Relaxed point defects in Mo3O2S4 (Cm)

Each is one defect in a periodic cell, named by the atoms that it adds and removes. Nearby atoms may have rearranged, and its site needn't be the most stable one. Unless it was free, the lattice is the bulk crystal's, which may come from another functional.

S in place of one Mo atom (Mo17O12S25, charge -6), loosely relaxed in r2SCAN+rVV10:
54
Lattice="7.1973 0 -6.2695 5.9644 4.5696 5.9056 5.2647 -9.1393 -0.1455" pbc="T T T"
O 9.881 -4.597 -5.144
O 7.252 -0.052 -5.076
S 12.588 -6.098 -4.895
S 9.921 -7.607 -4.751
S 9.84 -1.505 -4.833
S 7.225 -3.056 -4.711
S 7.697 -7.651 -2.177
S 15.71 -6.065 -2.003
S 13.148 -1.484 -1.966
S 10.526 -6.011 -1.851
S 10.517 -3 -1.886
S 7.901 -1.535 -1.829
S 5.23 -3.099 -1.74
S 7.775 1.526 -1.749
O 13.157 -4.502 -1.56
O 10.473 0.043 -1.489
O 7.845 -4.556 -1.441
O 5.324 -0.193 -1.321
Mo 14.84 -4.524 -0.402
Mo 12.36 -3.066 -0.351
Mo 15.001 -1.452 -0.427
Mo 12.184 0.032 -0.371
Mo 14.928 1.376 -0.432
Mo 12.323 -5.948 -0.338
Mo 9.568 -4.487 -0.278
Mo 9.715 -1.432 -0.271
Mo 9.658 1.474 -0.259
Mo 12.29 3.095 -0.343
Mo 7.272 -6.121 -0.217
Mo 7.075 -3.113 -0.201
Mo 6.94 -0.102 -0.184
S 8.947 -7.688 -0.112
Mo 4.304 -4.58 -0.127
Mo 4.512 -1.507 -0.12
Mo 1.692 0.222 -0.06
O 13.22 -4.491 0.824
O 10.562 0.033 0.892
O 7.922 -4.563 0.984
O 5.41 -0.227 1.069
S 13.225 -1.46 1.189
S 10.622 -5.976 1.283
S 10.61 -3.009 1.283
S 7.868 1.528 1.335
S 10.539 3.075 1.301
S 5.328 -3.117 1.438
S 8 -1.538 1.386
S 2.626 1.469 1.878
S 8.59 -3.057 4.228
S 11.276 -1.527 4.217
S 5.905 1.537 4.305
S 8.532 3.092 4.313
O 11.211 -4.637 4.553
O 8.58 -0.024 4.603
Mo 10.41 -3.175 5.768

S in place of one Mo atom (Mo17O12S25, charge -3, atomic moments summing to 0.9 μB), loosely relaxed in r2SCAN+rVV10:
54
Lattice="7.1973 0 -6.2695 5.9644 4.5696 5.9056 5.2647 -9.1393 -0.1455" pbc="T T T"
O 9.862 -4.545 -5.159
O 7.182 0.008 -5.081
S 12.488 -6.083 -4.852
S 9.861 -7.594 -4.754
S 9.912 -1.492 -4.804
S 7.248 -3.02 -4.704
S 7.62 -7.663 -1.978
S 15.717 -6.069 -2.011
S 13.136 -1.467 -1.954
S 10.55 -2.997 -1.91
S 10.477 -6.087 -1.816
S 7.904 -1.559 -1.795
S 7.806 1.506 -1.765
S 5.263 -3.106 -1.742
O 13.145 -4.519 -1.556
O 10.5 0.036 -1.485
O 7.894 -4.633 -1.417
O 5.333 -0.178 -1.351
Mo 17.558 -3.117 -0.488
Mo 14.821 -4.533 -0.408
Mo 14.966 -1.414 -0.42
Mo 12.2 0.041 -0.351
Mo 12.34 -5.981 -0.338
Mo 9.637 -4.444 -0.276
Mo 12.356 -3.074 -0.345
Mo 9.744 -1.441 -0.271
Mo 9.674 1.462 -0.265
Mo 12.299 3.141 -0.343
S 9.13 -7.34 -0.239
Mo 7.05 -6.073 -0.204
Mo 7.099 -3.18 -0.202
Mo 6.921 -0.075 -0.194
Mo 4.296 -4.573 -0.122
Mo 1.807 -3.1 -0.062
Mo 4.523 -1.488 -0.13
Mo 1.614 -0.017 -0.061
O 13.21 -4.517 0.828
O 10.578 0.035 0.893
O 7.966 -4.632 0.961
O 5.398 -0.178 1.046
S 10.553 -6.095 1.218
S 13.22 -1.455 1.206
S 10.64 -3.009 1.316
S 7.986 -1.559 1.347
S 7.897 1.502 1.341
S 10.547 3.071 1.287
S 5.355 -3.107 1.437
S 2.489 1.467 1.654
S 8.538 -3.03 4.244
S 11.166 -1.513 4.193
S 5.924 1.559 4.315
S 8.604 3.078 4.266
O 11.138 -4.561 4.56
O 8.564 0.021 4.633

S in place of one Mo atom (Mo17O12S25, charge -5, atomic moments summing to 0.9 μB), loosely relaxed in r2SCAN+rVV10:
54
Lattice="7.1973 0 -6.2695 5.9644 4.5696 5.9056 5.2647 -9.1393 -0.1455" pbc="T T T"
O 9.868 -4.572 -5.153
O 7.227 -0.011 -5.077
S 12.547 -6.081 -4.873
S 9.898 -7.594 -4.757
S 9.894 -1.502 -4.814
S 7.249 -3.037 -4.711
S 7.649 -7.674 -2.153
S 15.725 -6.065 -2.007
S 13.137 -1.48 -1.963
S 10.516 -3.018 -1.879
S 10.517 -6.035 -1.846
S 7.915 -1.539 -1.821
S 7.798 1.526 -1.76
S 5.252 -3.098 -1.742
O 13.153 -4.511 -1.559
O 10.492 0.039 -1.488
O 7.846 -4.593 -1.43
O 5.346 -0.191 -1.33
Mo 14.836 -4.529 -0.406
Mo 14.982 -1.432 -0.426
Mo 12.198 0.036 -0.365
Mo 12.327 -5.969 -0.34
Mo 9.57 -4.521 -0.277
Mo 12.358 -3.075 -0.35
Mo 9.73 -1.436 -0.271
Mo 9.675 1.47 -0.262
Mo 12.305 3.122 -0.344
Mo 7.19 -6.133 -0.217
Mo 7.086 -3.131 -0.202
Mo 6.957 -0.087 -0.187
S 8.907 -7.7 -0.103
Mo 4.3 -4.563 -0.128
Mo 4.541 -1.495 -0.124
Mo 1.673 0.144 -0.058
O 13.218 -4.504 0.821
O 10.577 0.032 0.893
O 7.918 -4.6 0.975
O 5.425 -0.212 1.061
S 13.219 -1.461 1.195
S 10.612 -6.007 1.277
S 10.608 -3.027 1.279
S 7.892 1.527 1.34
S 10.553 3.078 1.292
S 5.348 -3.112 1.437
S 8.008 -1.544 1.376
S 2.585 1.433 1.875
S 8.573 -3.039 4.236
S 11.238 -1.511 4.2
S 5.926 1.551 4.306
S 8.583 3.097 4.288
O 11.187 -4.59 4.557
O 8.568 -0.002 4.611
Mo 10.398 -3.134 5.772
Mo 7.759 1.427 5.836

Mo in place of one O atom (Mo19O11S24, charge +2), loosely relaxed in r2SCAN+rVV10:
54
Lattice="7.1973 0 -6.2695 5.9644 4.5696 5.9056 5.2647 -9.1393 -0.1455" pbc="T T T"
Mo 11.648 -7.72 -6.325
Mo 8.994 -3.118 -6.294
O 9.861 -4.555 -5.124
S 12.527 -6.071 -4.818
S 9.863 -7.659 -4.739
S 9.846 -1.502 -4.666
S 7.247 -3.024 -4.613
Mo 7.596 -0.617 -4.253
S 15.705 -6.035 -2.105
S 7.844 -7.555 -1.863
S 10.466 -6.065 -1.936
S 10.505 -3.043 -1.915
S 13.141 -1.49 -1.942
S 7.834 1.491 -1.901
S 7.868 -1.506 -1.835
S 5.185 -3.053 -1.73
O 13.123 -4.531 -1.598
O 10.525 0.002 -1.54
O 7.847 -4.554 -1.443
O 5.207 -0.01 -1.384
Mo 12.321 -5.999 -0.43
Mo 14.809 -4.553 -0.444
Mo 12.322 -3.113 -0.368
Mo 14.966 -1.433 -0.376
Mo 12.179 0.021 -0.36
Mo 9.694 1.448 -0.353
Mo 12.288 3.104 -0.416
Mo 9.554 -4.557 -0.317
Mo 9.716 -1.432 -0.316
Mo 7.055 -5.989 -0.215
Mo 7.051 -3.121 -0.236
Mo 6.91 0.007 -0.247
Mo 4.426 1.463 -0.18
Mo 4.287 -4.56 -0.093
Mo 4.426 -1.419 -0.133
Mo 1.711 0.027 -0.111
O 13.171 -4.576 0.768
O 10.543 0.022 0.843
O 7.934 -4.539 0.927
O 5.304 0.034 0.993
S 10.584 -6.072 1.219
S 10.56 -3.048 1.249
S 13.171 -1.502 1.208
S 10.549 3.07 1.227
S 7.944 -1.497 1.299
S 7.936 1.53 1.268
S 5.327 -3.027 1.423
S 2.677 1.547 1.463
S 11.16 -1.527 4.208
S 8.553 3.016 4.237
S 8.584 -3.024 4.281
S 5.961 1.505 4.297
O 11.206 -4.562 4.607
O 8.552 0.02 4.687

Mo in place of one O atom (Mo19O11S24, charge -2, atomic moments summing to 1.8 μB), loosely relaxed in r2SCAN+rVV10:
54
Lattice="7.1973 0 -6.2695 5.9644 4.5696 5.9056 5.2647 -9.1393 -0.1455" pbc="T T T"
Mo 11.634 -7.691 -6.364
Mo 9 -3.12 -6.262
O 9.855 -4.587 -5.127
O 7.241 0.025 -5.04
S 9.853 -7.61 -4.76
S 12.508 -6.093 -4.796
S 7.221 -3.069 -4.667
S 9.884 -1.473 -4.681
Mo 10.013 0.477 -2.534
S 13.098 -1.504 -1.958
S 10.533 -6.097 -1.875
S 10.488 -3.054 -1.869
S 10.525 2.883 -1.86
S 7.861 -7.614 -1.767
S 7.881 -1.493 -1.779
S 7.933 1.387 -1.768
S 5.217 -3.049 -1.681
O 13.159 -4.603 -1.545
O 7.861 -4.577 -1.388
O 5.245 -0.03 -1.296
Mo 14.847 -4.585 -0.38
Mo 12.338 -3.142 -0.357
Mo 14.956 -1.443 -0.417
Mo 12.172 0.027 -0.377
Mo 12.354 -6.034 -0.313
Mo 9.574 -4.584 -0.267
Mo 9.683 -1.455 -0.264
Mo 12.349 3.118 -0.303
Mo 7.07 -6.011 -0.153
Mo 7.067 -3.135 -0.165
Mo 4.294 -4.58 -0.083
Mo 4.436 -1.443 -0.069
Mo 6.933 -0.048 -0.131
Mo 4.469 1.445 -0.131
Mo 9.678 1.479 -0.123
Mo 1.666 0.008 -0.014
O 13.207 -4.575 0.84
O 10.572 -0.022 0.883
O 7.95 -4.576 0.992
O 5.28 0.009 1.093
S 13.18 -1.527 1.182
S 10.59 -6.075 1.286
S 10.614 -3.08 1.28
S 7.952 -1.538 1.396
S 10.628 3.114 1.371
S 5.317 -3.071 1.467
S 2.743 1.501 1.531
S 7.886 1.483 1.456
S 11.197 -1.512 4.215
S 8.565 -3.082 4.262
S 5.922 1.531 4.337
S 8.558 3.057 4.308
O 11.203 -4.566 4.602
O 8.573 0.021 4.67

Mo in place of one O atom (Mo19O11S24, charge -4), loosely relaxed in r2SCAN+rVV10:
54
Lattice="7.1973 0 -6.2695 5.9644 4.5696 5.9056 5.2647 -9.1393 -0.1455" pbc="T T T"
Mo 11.624 -7.626 -6.356
Mo 8.997 -3.152 -6.299
O 9.839 -4.626 -5.161
S 12.515 -6.046 -4.813
S 7.236 -3.147 -4.692
S 9.847 -1.54 -4.695
S 10.11 -7.754 -4.587
Mo 6.834 0.01 -3.853
S 15.752 -6.064 -1.99
S 13.138 -1.539 -1.981
S 10.463 -6.087 -1.863
S 10.503 -3.084 -1.924
S 7.767 -1.459 -1.921
S 7.784 1.445 -1.94
S 7.801 -7.631 -1.714
S 5.171 -3.032 -1.697
O 13.186 -4.591 -1.555
O 10.559 -0.032 -1.593
O 7.85 -4.555 -1.419
O 5.164 0.026 -1.316
Mo 14.92 -1.487 -0.457
Mo 12.359 -6.038 -0.387
Mo 12.347 -3.145 -0.379
Mo 9.685 -1.428 -0.378
Mo 12.205 -0.04 -0.381
Mo 9.603 1.408 -0.422
Mo 9.552 -4.554 -0.291
Mo 14.919 -4.584 -0.312
Mo 12.319 3.04 -0.286
Mo 7.063 -5.988 -0.162
Mo 7.047 -3.098 -0.223
Mo 6.905 0.026 -0.205
Mo 4.294 -4.576 -0.111
Mo 4.402 -1.426 -0.078
Mo 4.407 1.469 -0.084
Mo 1.619 0.001 0.114
O 13.222 -4.583 0.824
O 10.514 0.013 0.797
O 7.946 -4.521 0.96
O 5.291 0.03 1.07
S 10.563 -3.011 1.215
S 13.208 -1.572 1.207
S 10.606 -6.042 1.268
S 7.955 -1.492 1.297
S 7.991 1.546 1.329
S 5.321 -3.045 1.435
S 10.846 3.209 1.51
S 2.662 1.556 1.58
S 11.219 -1.48 4.182
S 8.554 -3.098 4.281
S 5.972 1.487 4.319
S 8.505 3.074 4.333
O 8.588 -0.003 4.639
O 11.187 -4.579 4.732

Mo in place of one O atom (Mo19O11S24, charge +1, atomic moments summing to 0.9 μB), loosely relaxed in r2SCAN+rVV10:
54
Lattice="7.1973 0 -6.2695 5.9644 4.5696 5.9056 5.2647 -9.1393 -0.1455" pbc="T T T"
Mo 11.646 -7.723 -6.34
O 9.856 -4.552 -5.161
S 9.866 -7.647 -4.754
S 12.523 -6.079 -4.826
S 7.264 -3.002 -4.678
S 9.778 -1.494 -4.707
Mo 7.477 -0.581 -4.148
S 15.706 -6.046 -2.101
S 13.137 -1.503 -1.957
S 10.47 -6.065 -1.92
S 10.495 -3.038 -1.909
S 7.841 1.494 -1.868
S 7.847 -7.569 -1.848
S 7.844 -1.493 -1.809
S 5.194 -3.045 -1.723
O 13.123 -4.539 -1.592
O 10.512 0.004 -1.535
O 7.848 -4.55 -1.432
O 5.218 -0.005 -1.362
Mo 12.325 -5.997 -0.408
Mo 14.818 -4.553 -0.445
Mo 12.323 -3.114 -0.37
Mo 14.97 -1.437 -0.406
Mo 12.186 0.016 -0.375
Mo 12.325 3.088 -0.449
Mo 9.554 -4.554 -0.306
Mo 9.713 -1.428 -0.307
Mo 9.704 1.452 -0.335
Mo 7.059 -5.996 -0.21
Mo 7.05 -3.119 -0.219
Mo 6.913 0.015 -0.212
Mo 4.426 1.463 -0.167
Mo 4.289 -4.566 -0.111
Mo 4.424 -1.422 -0.118
Mo 1.691 -0.002 -0.104
O 13.18 -4.567 0.775
O 10.56 0.021 0.848
O 7.936 -4.543 0.939
O 5.293 0.032 1.016
S 10.58 -6.067 1.234
S 13.185 -1.498 1.192
S 10.604 3.09 1.222
S 10.567 -3.043 1.253
S 7.946 -1.498 1.322
S 7.952 1.543 1.294
S 5.312 -3.037 1.428
S 2.669 1.528 1.46
S 11.177 -1.527 4.201
S 5.956 1.485 4.248
S 8.573 3.038 4.218
S 8.582 -3.042 4.264
O 11.21 -4.562 4.588
O 8.571 -0.001 4.645
Mo 7.763 1.456 5.825

Mo in place of one O atom (Mo19O11S24, charge -1, atomic moments summing to 2.7 μB), loosely relaxed in r2SCAN+rVV10:
54
Lattice="7.1973 0 -6.2695 5.9644 4.5696 5.9056 5.2647 -9.1393 -0.1455" pbc="T T T"
Mo 11.631 -7.68 -6.367
Mo 8.989 -3.126 -6.276
O 9.855 -4.57 -5.129
O 7.236 0.022 -5.056
S 12.491 -6.07 -4.801
S 9.869 -7.614 -4.749
S 7.224 -3.04 -4.661
S 9.89 -1.487 -4.735
Mo 10.371 -0.014 -2.491
S 15.768 -6.092 -1.988
S 13.08 -1.511 -1.935
S 7.854 -7.608 -1.758
S 10.498 -6.09 -1.848
S 10.491 -3.054 -1.843
S 7.891 -1.498 -1.772
S 7.892 1.487 -1.78
S 5.223 -3.049 -1.704
O 13.138 -4.579 -1.532
O 7.859 -4.574 -1.371
O 5.232 0.003 -1.312
Mo 14.83 -4.569 -0.388
Mo 14.957 -1.442 -0.399
Mo 12.343 -6.022 -0.317
Mo 12.329 -3.136 -0.32
Mo 12.195 -0.004 -0.334
Mo 12.335 3.135 -0.313
Mo 9.565 -4.584 -0.236
Mo 7.062 -3.123 -0.167
Mo 9.693 -1.487 -0.228
Mo 6.934 -0.005 -0.169
Mo 9.692 1.475 -0.235
Mo 7.067 -6.003 -0.144
Mo 4.288 -4.564 -0.096
Mo 4.441 -1.44 -0.105
Mo 4.442 1.441 -0.101
Mo 1.658 0.007 -0.026
O 13.208 -4.579 0.846
O 10.56 -0.004 0.858
O 7.934 -4.562 1.005
O 5.296 -0.002 1.07
S 13.2 -1.537 1.231
S 10.588 -6.087 1.304
S 10.608 -3.09 1.329
S 10.6 3.084 1.326
S 7.917 -1.504 1.399
S 7.925 1.494 1.398
S 5.308 -3.056 1.451
S 2.7 1.492 1.544
S 11.199 -1.504 4.215
S 8.554 -3.047 4.272
S 5.894 1.518 4.35
S 8.545 3.054 4.286
O 11.197 -4.551 4.597
O 8.555 0.016 4.67

Mo in place of one O atom (Mo19O11S24, charge -3, atomic moments summing to 1 μB), loosely relaxed in r2SCAN+rVV10:
54
Lattice="7.1973 0 -6.2695 5.9644 4.5696 5.9056 5.2647 -9.1393 -0.1455" pbc="T T T"
Mo 11.617 -7.642 -6.363
Mo 9.004 -3.145 -6.278
O 9.869 -4.595 -5.122
S 12.522 -6.058 -4.816
S 9.985 -7.707 -4.676
S 7.233 -3.124 -4.683
S 9.862 -1.526 -4.697
Mo 6.808 0.081 -3.873
S 15.763 -6.065 -2.016
S 10.45 -6.094 -1.879
S 10.518 -3.081 -1.915
S 7.787 -1.481 -1.913
S 13.161 -1.538 -1.935
S 7.799 1.45 -1.936
S 7.805 -7.639 -1.732
S 5.182 -3.041 -1.701
O 13.163 -4.593 -1.559
O 10.562 -0.036 -1.58
O 7.851 -4.564 -1.42
O 5.179 0.013 -1.331
Mo 12.336 -6.044 -0.395
Mo 12.35 -3.157 -0.357
Mo 14.961 -1.469 -0.385
Mo 9.693 -1.436 -0.367
Mo 12.196 -0.03 -0.361
Mo 9.622 1.425 -0.421
Mo 9.552 -4.56 -0.291
Mo 14.884 -4.619 -0.346
Mo 12.312 3.063 -0.291
Mo 7.072 -6.003 -0.167
Mo 7.052 -3.109 -0.217
Mo 6.915 0.015 -0.22
Mo 4.302 -4.568 -0.097
Mo 4.416 -1.435 -0.086
Mo 4.411 1.456 -0.099
Mo 1.633 0.005 0.091
O 13.201 -4.613 0.818
O 10.508 0.021 0.803
O 7.946 -4.535 0.961
O 5.306 0.022 1.055
S 10.558 -3.023 1.228
S 13.195 -1.555 1.223
S 10.598 -6.059 1.263
S 7.958 -1.494 1.296
S 7.99 1.542 1.313
S 5.332 -3.043 1.444
S 10.831 3.237 1.501
S 2.672 1.544 1.571
S 11.22 -1.479 4.185
S 8.537 -3.089 4.289
S 5.973 1.485 4.336
S 8.511 3.061 4.329
O 11.19 -4.571 4.714
O 8.58 -0.015 4.673

Mo in place of one S atom (Mo19O12S23, charge -2, atomic moments summing to 1.8 μB), loosely relaxed in r2SCAN+rVV10:
54
Lattice="7.1973 0 -6.2695 5.9644 4.5696 5.9056 5.2647 -9.1393 -0.1455" pbc="T T T"
O 9.883 -4.578 -5.156
O 7.251 0.043 -5.082
S 10.012 -7.526 -4.759
S 9.992 -1.529 -4.767
S 7.269 -3.026 -4.678
Mo 12.707 -6.27 -4.354
S 15.767 -6.035 -1.985
S 10.489 -6.032 -1.863
S 13.099 -1.491 -1.919
S 7.875 -7.652 -1.842
S 10.476 -2.983 -1.834
S 7.84 1.601 -1.817
S 5.235 -3.076 -1.681
S 7.824 -1.522 -1.741
O 13.138 -4.521 -1.505
O 7.854 -4.489 -1.42
O 10.476 0.03 -1.445
O 5.243 0.076 -1.371
Mo 14.845 -4.527 -0.371
Mo 14.967 -1.417 -0.407
Mo 7.077 -6.02 -0.307
Mo 12.328 -5.962 -0.306
Mo 9.552 -4.535 -0.274
Mo 12.322 -3.084 -0.299
Mo 12.184 0.026 -0.308
Mo 9.696 1.492 -0.258
Mo 12.352 3.148 -0.326
Mo 4.46 -1.413 -0.202
Mo 9.663 -1.412 -0.218
Mo 6.892 0.046 -0.201
Mo 4.339 -4.633 -0.109
Mo 6.994 -3.145 -0.088
Mo 1.689 -0.004 -0.057
Mo 4.415 1.482 -0.133
Mo 1.832 -3.109 -0.039
O 7.953 -4.608 0.949
O 13.205 -4.519 0.865
O 10.545 0.048 0.925
O 5.279 0.03 1.031
S 13.213 -1.479 1.238
S 10.55 -6.054 1.295
S 10.542 -3.03 1.31
S 10.592 3.09 1.31
S 7.759 -7.519 1.378
S 7.851 -1.47 1.403
S 7.933 1.548 1.356
S 5.467 -3.903 1.807
S 11.184 -1.504 4.123
S 8.572 3.05 4.24
S 8.532 -3.026 4.254
S 5.933 1.528 4.352
O 11.237 -4.589 4.555
O 8.556 0.012 4.649
Mo 10.431 -3.099 5.723

Mo in place of one S atom (Mo19O12S23, charge -4), relaxed in r2SCAN+rVV10:
54
Lattice="7.1973 0 -6.2695 5.9644 4.5696 5.9056 5.2647 -9.1393 -0.1455" pbc="T T T"
O 9.889 -4.531 -5.165
O 7.246 0.018 -5.134
S 9.994 -1.529 -4.784
S 7.274 -3.015 -4.694
S 10.374 -7.271 -4.63
Mo 12.591 -6.304 -4.368
S 15.745 -6.063 -2.02
S 13.116 -1.511 -1.892
S 7.877 -7.64 -1.831
S 10.476 -6.02 -1.832
S 10.473 -2.988 -1.807
S 7.819 1.606 -1.805
S 5.251 -3.063 -1.696
S 7.841 -1.518 -1.73
O 13.073 -4.531 -1.521
O 7.858 -4.51 -1.409
O 10.486 0.015 -1.429
O 5.253 0.069 -1.382
Mo 14.815 -4.548 -0.455
Mo 15.006 -1.424 -0.369
Mo 12.337 3.133 -0.357
Mo 7.025 -6.025 -0.295
Mo 12.308 -5.969 -0.292
Mo 12.324 -3.102 -0.281
Mo 12.198 0.012 -0.292
Mo 9.698 1.492 -0.256
Mo 9.548 -4.546 -0.244
Mo 4.456 -1.411 -0.219
Mo 9.67 -1.415 -0.192
Mo 6.892 0.041 -0.199
Mo 4.35 -4.628 -0.136
Mo 1.833 -3.103 -0.067
Mo 6.998 -3.139 -0.09
Mo 1.686 -0.016 -0.077
Mo 4.412 1.486 -0.145
O 13.223 -4.532 0.861
O 10.561 0.053 0.944
O 7.935 -4.602 0.959
O 5.266 0.028 1.027
S 10.523 -6.075 1.333
S 10.544 -3.038 1.334
S 13.246 -1.502 1.264
S 10.588 3.152 1.296
S 7.578 -7.496 1.425
S 7.838 -1.474 1.417
S 7.937 1.541 1.359
S 5.455 -3.976 1.825
S 11.194 -1.486 4.081
S 8.577 3.046 4.206
S 8.527 -3.022 4.254
S 5.921 1.498 4.337
O 11.232 -4.621 4.51
O 8.569 0.008 4.634
Mo 10.463 -3.097 5.667

Mo in place of one S atom (Mo19O12S23, charge +1, atomic moments summing to 0.9 μB), loosely relaxed in r2SCAN+rVV10:
54
Lattice="7.1973 0 -6.2695 5.9644 4.5696 5.9056 5.2647 -9.1393 -0.1455" pbc="T T T"
Mo 9.021 -3.122 -6.3
O 9.891 -4.596 -5.161
O 7.246 0.235 -5.084
S 10.022 -7.507 -4.844
S 7.241 -3.041 -4.685
S 9.868 -1.497 -4.744
Mo 12.638 -6.894 -4.464
S 15.784 -6.058 -2.022
S 13.087 -1.482 -1.961
S 10.468 -6.086 -1.85
S 10.474 -3.038 -1.88
S 7.896 -7.639 -1.828
S 7.827 -1.515 -1.791
S 7.811 1.546 -1.827
S 5.199 -3.078 -1.683
O 13.135 -4.561 -1.565
O 10.491 0.027 -1.491
O 7.852 -4.536 -1.436
O 5.197 0.003 -1.298
Mo 14.962 -1.407 -0.459
Mo 14.847 -4.551 -0.428
Mo 12.33 -3.106 -0.357
Mo 7.056 -6.037 -0.282
Mo 12.332 -5.985 -0.336
Mo 9.542 -4.563 -0.279
Mo 9.687 -1.424 -0.279
Mo 12.185 0.017 -0.338
Mo 9.699 1.47 -0.294
Mo 12.342 3.143 -0.336
Mo 7.047 -3.138 -0.185
Mo 6.9 0.005 -0.191
Mo 4.328 -4.661 -0.117
Mo 4.437 -1.468 -0.071
Mo 1.698 0.016 -0.071
Mo 4.416 1.46 -0.082
O 13.22 -4.537 0.806
O 7.898 -4.606 0.935
O 10.548 0.03 0.88
O 5.296 0.01 1.072
S 13.216 -1.504 1.191
S 10.573 -6.051 1.293
S 10.564 -3.042 1.265
S 7.945 1.531 1.337
S 10.575 3.079 1.276
S 7.804 -7.561 1.434
S 7.932 -1.5 1.351
S 5.325 -3.194 1.476
S 8.455 -3.026 4.148
S 11.209 -1.483 4.063
S 5.941 1.533 4.344
S 8.597 3.038 4.277
O 11.258 -4.627 4.514
O 8.584 0.022 4.64
Mo 10.38 -3.13 5.534

Mo in place of one S atom (Mo19O12S23, charge -1, atomic moments summing to 2.6 μB), loosely relaxed in r2SCAN+rVV10:
54
Lattice="7.1973 0 -6.2695 5.9644 4.5696 5.9056 5.2647 -9.1393 -0.1455" pbc="T T T"
Mo 9.017 -3.13 -6.301
O 9.897 -4.584 -5.145
O 7.235 0.024 -5.102
S 10.03 -7.536 -4.765
S 7.25 -3.044 -4.683
S 9.884 -1.515 -4.731
Mo 12.554 -6.261 -4.317
S 15.764 -6.052 -2.008
S 13.115 -1.507 -1.925
S 7.883 -7.646 -1.792
S 10.48 -6.072 -1.821
S 10.486 -3.032 -1.844
S 7.849 -1.493 -1.776
S 7.826 1.584 -1.802
S 5.236 -3.041 -1.689
O 13.132 -4.552 -1.53
O 10.498 0.024 -1.47
O 7.868 -4.514 -1.406
O 5.214 -0.003 -1.283
Mo 14.848 -4.545 -0.394
Mo 14.975 -1.432 -0.406
Mo 12.331 -5.98 -0.294
Mo 12.333 -3.105 -0.316
Mo 9.696 -1.416 -0.251
Mo 12.198 0.011 -0.324
Mo 9.703 1.476 -0.272
Mo 12.35 3.129 -0.348
Mo 7.059 -6.018 -0.241
Mo 9.548 -4.554 -0.246
Mo 7.066 -3.115 -0.166
Mo 6.915 0.021 -0.175
Mo 4.325 -4.601 -0.134
Mo 4.451 -1.466 -0.061
Mo 4.417 1.447 -0.07
Mo 1.68 -0.011 -0.04
O 13.218 -4.533 0.85
O 10.563 0.035 0.904
O 7.908 -4.579 0.975
O 5.309 0.004 1.094
S 13.22 -1.5 1.23
S 10.556 -6.064 1.324
S 10.564 -3.034 1.302
S 10.592 3.078 1.29
S 7.781 -7.553 1.401
S 7.939 -1.483 1.376
S 7.955 1.535 1.366
S 5.338 -3.21 1.492
S 11.202 -1.503 4.142
S 8.53 -3.037 4.239
S 5.944 1.511 4.335
S 8.602 3.034 4.289
O 11.252 -4.606 4.54
O 8.555 -0.006 4.648
Mo 10.421 -3.123 5.702

Mo in place of one S atom (Mo19O12S23, charge -3, atomic moments summing to 0.9 μB), relaxed in r2SCAN+rVV10:
54
Lattice="7.1973 0 -6.2695 5.9644 4.5696 5.9056 5.2647 -9.1393 -0.1455" pbc="T T T"
O 9.89 -4.562 -5.148
O 7.238 0.034 -5.077
S 10.001 -1.523 -4.766
S 10.036 -7.51 -4.746
S 7.27 -3.025 -4.68
Mo 12.683 -6.296 -4.329
S 15.763 -6.029 -1.984
S 10.508 -6.028 -1.883
S 13.107 -1.49 -1.918
S 7.872 -7.641 -1.828
S 10.486 -2.984 -1.84
S 7.836 -1.52 -1.754
S 7.835 1.607 -1.821
S 5.236 -3.076 -1.682
O 13.14 -4.52 -1.5
O 10.481 0.032 -1.45
O 7.859 -4.516 -1.431
O 5.261 0.063 -1.393
Mo 14.843 -4.523 -0.366
Mo 14.971 -1.407 -0.395
Mo 7.044 -6.017 -0.292
Mo 12.324 -5.965 -0.304
Mo 9.565 -4.546 -0.285
Mo 12.326 -3.083 -0.297
Mo 12.187 0.025 -0.309
Mo 9.695 1.492 -0.262
Mo 12.348 3.146 -0.326
Mo 4.454 -1.404 -0.213
Mo 9.669 -1.416 -0.224
Mo 6.898 0.038 -0.213
Mo 4.43 1.493 -0.172
Mo 4.348 -4.634 -0.104
Mo 7.014 -3.142 -0.11
Mo 1.834 -3.098 -0.041
Mo 1.682 -0.003 -0.047
O 7.976 -4.589 0.937
O 13.203 -4.518 0.872
O 10.547 0.047 0.922
O 5.274 0.04 1.014
S 13.214 -1.477 1.244
S 10.536 -6.065 1.302
S 10.543 -3.036 1.305
S 10.589 3.089 1.313
S 7.62 -7.482 1.43
S 7.853 -1.477 1.398
S 7.93 1.54 1.351
S 5.505 -3.979 1.827
S 11.178 -1.505 4.124
S 8.57 3.057 4.232
S 8.533 -3.021 4.268
S 5.932 1.528 4.35
O 11.234 -4.592 4.556
O 8.561 0.019 4.653
Mo 10.437 -3.099 5.731
